Relaxed point defects in HfTi2C2 (R-3m)

Each is one defect in a periodic cell, named by the atoms that it adds and removes. Nearby atoms may have rearranged, and its site needn't be the most stable one. Unless it was free, the lattice is the bulk crystal's, which may come from another functional.

One interstitial He atom (C26HeHf13Ti26, net moment 4.3 μB), relaxed in r2SCAN with the lattice free:
66
Lattice="-4.751 -4.5716 7.6029 -6.3346 1.8287 -7.6029 1.5837 -6.4003 -7.6029" pbc="T T T"
Ti -4.748 -4.573 -10.104
C -6.33 -5.487 -9.036
C -3.165 -5.486 -9.044
C -4.751 -2.743 -9.048
Hf -7.915 -6.405 -7.618
Hf -4.754 -6.403 -7.629
Hf -1.584 -6.4 -7.616
Hf -6.332 -3.653 -7.618
Hf -3.167 -3.652 -7.63
Hf -4.751 -0.912 -7.625
C -9.48 -7.304 -6.215
C -6.332 -7.315 -6.199
C -3.162 -7.312 -6.188
C -0.005 -7.311 -6.188
C -7.918 -4.572 -6.197
C -4.771 -4.558 -6.215
C -1.584 -4.577 -6.188
C -6.336 -1.826 -6.199
C -3.169 -1.827 -6.199
C -4.749 0.915 -6.199
Ti -3.239 -5.444 -5.173
Ti 0.072 -5.444 -5.173
Ti -7.909 -8.23 -5.146
Ti -4.752 -8.229 -5.142
Ti -9.499 -5.484 -5.147
Ti -6.338 -5.484 -5.147
Ti -7.918 -2.747 -5.147
Ti -4.754 -2.735 -5.146
Ti -1.583 -2.743 -5.142
Ti -6.335 -0.001 -5.142
Ti -3.167 0 -5.144
He -1.584 -6.4 -4.308
Ti -6.33 -9.145 -2.496
Ti -3.17 -9.146 -2.501
Ti -7.919 -6.4 -2.504
Ti -4.752 -6.399 -2.502
Ti -9.501 -3.657 -2.504
Ti -6.335 -3.658 -2.504
Ti -3.168 -3.654 -2.501
Ti 0.002 -3.657 -2.502
Ti -7.919 -0.916 -2.502
Ti -4.752 -0.91 -2.496
Ti -1.587 -0.917 -2.496
Ti -1.584 -6.4 -2.426
C -4.752 -10.06 -1.441
C -6.337 -7.317 -1.442
C -3.17 -7.319 -1.433
C -7.918 -4.572 -1.448
C -4.751 -4.572 -1.445
C -1.586 -4.567 -1.433
C -9.502 -1.829 -1.445
C -6.332 -1.83 -1.442
C -3.169 -1.827 -1.441
C -0.001 -1.826 -1.442
Hf -4.752 -8.225 -0.026
Hf -6.337 -5.487 -0.022
Hf -3.173 -5.486 -0.015
Hf -7.916 -2.745 -0.022
Hf -4.756 -2.745 -0.027
Hf -1.58 -2.744 -0.026
C -4.753 -6.403 1.404
C -6.335 -3.659 1.404
C -3.169 -3.681 1.388
Ti -3.168 -1.912 2.429
Ti -4.756 -4.579 2.457
Hf -4.747 -4.575 7.576

One interstitial P atom (C26Hf13PTi26), relaxed in r2SCAN with the lattice free:
66
Lattice="-5.5047 -5.0219 8.5729 -5.5601 2.3089 -7.2723 2.3789 -5.9666 -7.5885" pbc="T T T"
Ti -1.062 -4.278 -9.85
Ti -4.213 -4.256 -9.437
C 0.642 -5.137 -8.949
C -2.505 -5.142 -8.599
C -4.1 -2.353 -8.518
C -5.683 -5.122 -8.19
Hf -0.792 -5.972 -7.332
Hf -2.384 -3.201 -7.279
Hf -3.97 -0.439 -7.262
Hf -3.958 -5.958 -6.953
Hf -5.55 -3.188 -6.9
Hf -7.116 -5.942 -6.609
C 0.946 -6.806 -6.041
C -0.659 -4.037 -6.042
C -2.242 -1.287 -5.953
C -2.242 -6.806 -5.714
C -3.838 -4.018 -5.633
C -5.412 -1.262 -5.613
C -5.377 -6.779 -5.301
C -6.985 -4.022 -5.284
Ti 1.035 -4.907 -5.13
Ti -0.554 -2.167 -5.057
C -8.531 -6.754 -5.007
Ti -0.546 -7.656 -4.798
Ti -2.129 -4.903 -4.795
Ti -3.715 -2.132 -4.71
Ti -5.323 0.638 -4.733
Ti -3.683 -7.64 -4.408
Ti -5.281 -4.882 -4.383
Ti -6.901 -2.119 -4.384
Ti -6.862 -7.625 -4.068
Ti -8.463 -4.885 -4.065
P -0.391 -5.734 -3.48
Ti -1.821 -1.074 -2.259
Ti -0.236 -3.812 -2.162
Ti -3.399 -3.83 -1.911
Ti -5.007 -1.061 -1.934
Ti -1.817 -6.561 -1.83
Ti -3.384 -9.296 -1.594
Ti -4.985 -6.557 -1.591
Ti -6.58 -3.807 -1.599
Ti -8.167 -1.026 -1.586
Ti -8.164 -6.541 -1.251
Ti -9.731 -3.783 -1.269
C -0.138 -1.895 -1.315
C -3.309 -1.931 -1.031
C -1.728 -4.662 -0.919
C -3.316 -7.427 -0.652
C -4.886 -4.669 -0.681
C -6.479 -1.906 -0.691
C -6.47 -7.402 -0.359
C -9.631 -1.883 -0.36
C -8.05 -4.648 -0.347
Hf -1.581 -2.751 0.314
Hf -4.752 -2.754 0.619
Hf -3.164 -5.504 0.662
Hf -4.731 -8.239 0.95
Hf -6.32 -5.485 0.966
Hf -7.906 -2.73 0.963
C -3.023 -3.607 1.944
C -4.595 -6.332 2.289
C -6.176 -3.567 2.276
C -9.34 -3.546 2.61
Ti -4.495 -4.431 3.198
Ti -7.646 -4.407 3.529
Hf -5.502 -5.019 8.54

One interstitial O atom (C26Hf13OTi26, net moment 3 μB), relaxed in r2SCAN with the lattice free:
66
Lattice="-5.4892 -4.9641 8.4039 -5.5111 2.2487 -7.1068 2.3709 -6.0279 -7.5016" pbc="T T T"
Hf -3.14 -3.772 -14.588
Ti -1.028 -4.302 -9.678
Ti -4.185 -4.392 -9.354
C 0.643 -5.167 -8.772
C -4.08 -2.419 -8.453
C -2.497 -5.166 -8.411
C -5.64 -5.155 -8.072
Hf -0.78 -6.015 -7.148
Hf -2.361 -3.26 -7.133
Hf -3.937 -0.5 -7.109
Hf -3.915 -6.001 -6.77
Hf -5.5 -3.245 -6.792
Hf -7.063 -5.989 -6.476
C 0.945 -6.856 -5.894
C -0.632 -4.109 -5.833
C -2.216 -1.353 -5.817
C -2.191 -6.849 -5.486
C -3.777 -4.087 -5.486
C -5.359 -1.334 -5.513
C -5.343 -6.84 -5.162
C -6.919 -4.07 -5.131
C -8.49 -6.834 -4.859
Ti 1.048 -4.971 -4.93
Ti -0.534 -2.22 -4.899
Ti -0.445 -7.748 -4.618
Ti -2.085 -4.958 -4.585
Ti -3.663 -2.201 -4.575
Ti -5.317 0.518 -4.545
Ti -3.655 -7.719 -4.266
Ti -5.241 -4.939 -4.245
Ti -6.814 -2.097 -4.23
Ti -6.815 -7.711 -3.95
Ti -8.39 -4.942 -3.924
O -6.685 -0.231 -3.041
Ti -0.247 -3.799 -2.233
Ti -1.833 -1.019 -2.212
Ti -1.825 -6.537 -1.902
Ti -3.404 -3.78 -1.893
Ti -5.043 -0.99 -1.859
Ti -3.38 -9.267 -1.601
Ti -4.954 -6.517 -1.578
Ti -6.536 -3.767 -1.548
Ti -8.053 -0.979 -1.537
Ti -8.099 -6.511 -1.257
C -0.145 -1.898 -1.316
Ti -9.674 -3.742 -1.23
C -1.711 -4.651 -0.992
C -3.297 -1.889 -0.991
C -3.272 -7.385 -0.66
C -4.856 -4.629 -0.644
C -6.433 -1.882 -0.583
C -6.423 -7.381 -0.347
C -7.998 -4.619 -0.321
C -9.579 -1.862 -0.311
Hf -1.573 -2.737 0.292
Hf -3.128 -5.478 0.655
Hf -4.708 -2.722 0.671
Hf -4.699 -8.226 0.952
Hf -6.279 -5.476 0.974
Hf -7.859 -2.717 1.003
C -2.991 -3.572 1.933
C -4.554 -6.321 2.274
C -6.131 -3.571 2.294
C -9.28 -3.563 2.632
Ti -4.46 -4.436 3.201
Ti -7.598 -4.435 3.527

One interstitial N atom (C26Hf13NTi26), relaxed in r2SCAN with the lattice free:
66
Lattice="-4.7361 -4.5573 7.6011 -6.3148 1.8229 -7.6011 1.5787 -6.3802 -7.6011" pbc="T T T"
Ti -4.735 -4.551 -10.155
C -6.315 -5.46 -9.093
C -3.154 -5.461 -9.091
C -4.738 -2.725 -9.098
Hf -7.891 -6.386 -7.685
Hf -4.736 -6.373 -7.654
Hf -1.576 -6.38 -7.663
Hf -6.308 -3.643 -7.685
Hf -3.15 -3.64 -7.676
Hf -4.739 -0.916 -7.651
N -7.891 -4.557 -6.425
C -9.452 -7.289 -6.243
C -6.33 -7.279 -6.232
C -3.161 -7.287 -6.237
C 0.001 -7.299 -6.237
C -1.57 -4.554 -6.237
C -4.745 -4.543 -6.243
C -6.315 -1.845 -6.232
C -3.147 -1.823 -6.231
C -4.738 0.904 -6.231
Ti -7.895 -8.218 -5.19
Ti -4.743 -8.196 -5.174
Ti -1.587 -8.213 -5.179
Ti -3.158 -5.455 -5.179
Ti 0.016 -5.474 -5.179
Ti -9.39 -5.428 -5.195
Ti -6.388 -5.42 -5.195
Ti -7.896 -2.824 -5.195
Ti -4.72 -2.731 -5.19
Ti -1.566 -2.73 -5.174
Ti -6.314 -0.012 -5.174
Ti -3.155 0 -5.165
C -7.891 -4.557 -3.865
Ti -3.149 -9.117 -2.554
Ti -1.576 -6.38 -2.571
Ti -3.16 -3.65 -2.554
Ti -6.3 -9.109 -2.548
Ti -4.724 -6.39 -2.536
Ti -7.888 -6.313 -2.549
Ti -9.413 -3.683 -2.549
Ti -6.373 -3.677 -2.549
Ti -0.011 -3.65 -2.536
Ti -7.888 -0.898 -2.536
Ti -4.745 -0.903 -2.548
Ti -1.578 -0.925 -2.548
C -4.728 -10.031 -1.49
C -6.301 -7.285 -1.488
C -3.146 -7.294 -1.492
C -4.74 -4.566 -1.497
C -1.583 -4.564 -1.492
C -9.459 -1.824 -1.497
C -6.324 -1.817 -1.488
C -3.162 -1.826 -1.49
C 0.003 -1.836 -1.488
C -7.891 -4.557 -1.347
Hf -4.727 -8.205 -0.053
Hf -3.16 -5.467 -0.084
Hf -4.741 -2.733 -0.075
Hf -1.582 -2.74 -0.053
Hf -6.307 -5.471 -0.05
Hf -7.892 -2.728 -0.05
C -4.714 -6.371 1.369
C -3.162 -3.663 1.358
C -6.317 -3.639 1.37
Ti -4.744 -4.547 2.411
Hf -4.731 -4.565 7.526

One interstitial Zn atom (C26Hf13Ti26Zn, net moment 2.7 μB), relaxed in r2SCAN with the lattice free:
66
Lattice="-4.7707 -4.5906 7.6469 -6.3609 1.8363 -7.6469 1.5902 -6.4268 -7.6469" pbc="T T T"
Zn -6.358 -5.509 -11.476
Ti -4.642 -4.522 -10.071
C -6.358 -5.509 -9.105
C -3.147 -5.522 -9.056
C -4.765 -2.725 -9.065
Hf -7.944 -6.422 -7.664
Hf -4.774 -6.426 -7.664
Hf -6.356 -3.679 -7.664
Hf -4.751 -0.921 -7.671
Hf -1.581 -6.428 -7.641
Hf -3.167 -3.66 -7.634
Hf -6.362 1.83 -7.641
C -9.512 -7.326 -6.249
C -6.357 -7.343 -6.231
C -3.208 -7.333 -6.249
C 0.003 -7.345 -6.199
C -7.946 -4.593 -6.231
C -4.771 -4.592 -6.231
C -1.612 -4.574 -6.24
C -6.354 -1.869 -6.249
C -3.176 -1.836 -6.223
C -4.741 0.93 -6.24
Ti -7.937 -8.254 -5.177
Ti -4.771 -8.262 -5.176
Ti -9.535 -5.507 -5.176
Ti -6.358 -5.509 -5.184
Ti -3.192 -5.505 -5.177
Ti 0.006 -5.365 -5.234
Ti -7.945 -2.769 -5.177
Ti -4.768 -2.759 -5.176
Ti -1.581 -2.743 -5.165
Ti -6.235 -0.075 -5.234
Ti -3.17 -0.012 -5.165
Ti -6.355 -9.184 -2.482
Ti -3.189 -9.191 -2.481
Ti -7.935 -6.427 -2.493
Ti -4.775 -6.416 -2.493
Ti -9.542 -3.675 -2.482
Ti -6.365 -3.685 -2.493
Ti -3.178 -3.669 -2.482
Ti 0 -3.659 -2.481
Ti -4.754 -0.923 -2.481
Ti -1.587 -0.919 -2.473
Ti -1.711 -6.353 -2.424
Ti -7.951 -1.063 -2.424
C -4.768 -10.103 -1.427
C -3.205 -7.358 -1.418
C -6.358 -7.344 -1.435
C -7.947 -4.592 -1.435
C -4.77 -4.592 -1.435
C -1.591 -4.558 -1.409
C -9.565 -1.856 -1.409
C -6.333 -1.854 -1.418
C -3.175 -1.836 -1.427
C 0.001 -1.835 -1.427
Hf -4.774 -8.248 -0.024
Hf -6.358 -5.509 -0.005
Hf -3.194 -5.507 0.013
Hf -7.942 -2.77 0.013
Hf -4.778 -2.768 -0.024
Hf -1.59 -2.749 0.006
C -4.769 -6.426 1.424
C -6.358 -3.675 1.424
C -3.18 -3.703 1.407
Ti -3.304 -1.906 2.413
Ti -4.781 -4.592 2.482

One interstitial B atom (BC26Hf13Ti26, net moment 1.8 μB), relaxed in r2SCAN with the lattice free:
66
Lattice="-4.7569 -4.5773 7.5595 -6.3425 1.8309 -7.5595 1.5856 -6.4083 -7.5595" pbc="T T T"
Hf -4.753 -4.579 -15.1
B -6.341 -5.492 -11.049
Ti -4.639 -4.507 -10.054
C -6.341 -5.492 -9.193
C -3.147 -5.509 -8.975
C -4.761 -2.712 -8.973
Hf -7.929 -6.409 -7.603
Hf -4.754 -6.408 -7.603
Hf -6.342 -3.659 -7.603
Hf -3.165 -3.651 -7.552
Hf -1.584 -6.405 -7.541
Hf -4.754 -0.907 -7.541
C -6.331 -7.312 -6.18
C 0.001 -7.323 -6.159
C -7.923 -4.592 -6.18
C -4.771 -4.573 -6.18
C -9.497 -7.324 -6.143
C -3.177 -7.309 -6.143
C -1.599 -4.58 -6.123
C -6.35 -1.844 -6.143
C -3.179 -1.827 -6.125
C -4.752 0.93 -6.123
Ti -7.898 -8.215 -5.105
Ti -4.75 -8.219 -5.093
Ti -1.572 -8.227 -5.062
Ti -9.499 -5.507 -5.093
Ti -6.341 -5.492 -5.136
Ti -3.205 -5.479 -5.105
Ti 0.005 -5.509 -5.062
Ti -7.921 -2.783 -5.105
Ti -4.776 -2.751 -5.093
Ti -1.593 -2.749 -5.07
Ti -6.358 0.005 -5.062
Ti -3.168 0.009 -5.07
Ti -6.335 -9.156 -2.464
Ti -3.211 -9.177 -2.453
Ti -7.925 -6.4 -2.471
Ti -4.764 -6.409 -2.471
Ti -1.704 -6.341 -2.495
Ti -9.518 -3.666 -2.464
Ti -6.336 -3.667 -2.471
Ti -3.172 -3.655 -2.464
Ti 0.001 -3.615 -2.453
Ti -7.925 -1.052 -2.495
Ti -4.715 -0.939 -2.453
Ti -1.585 -0.915 -2.452
C -4.763 -10.077 -1.396
C -6.344 -7.322 -1.413
C -3.197 -7.345 -1.414
C -7.925 -4.575 -1.413
C -4.756 -4.58 -1.413
C -1.582 -4.549 -1.415
C -9.539 -1.842 -1.415
C -6.309 -1.843 -1.414
C -3.16 -1.833 -1.396
C -0.002 -1.82 -1.396
Hf -4.763 -8.241 0.019
Hf -6.341 -5.492 0.011
Hf -3.182 -5.493 0.007
Hf -7.921 -2.756 0.007
Hf -4.75 -2.751 0.019
Hf -1.587 -2.747 0.019
C -4.754 -6.417 1.434
C -6.335 -3.655 1.434
C -3.16 -3.672 1.436
Ti -4.749 -4.583 2.49
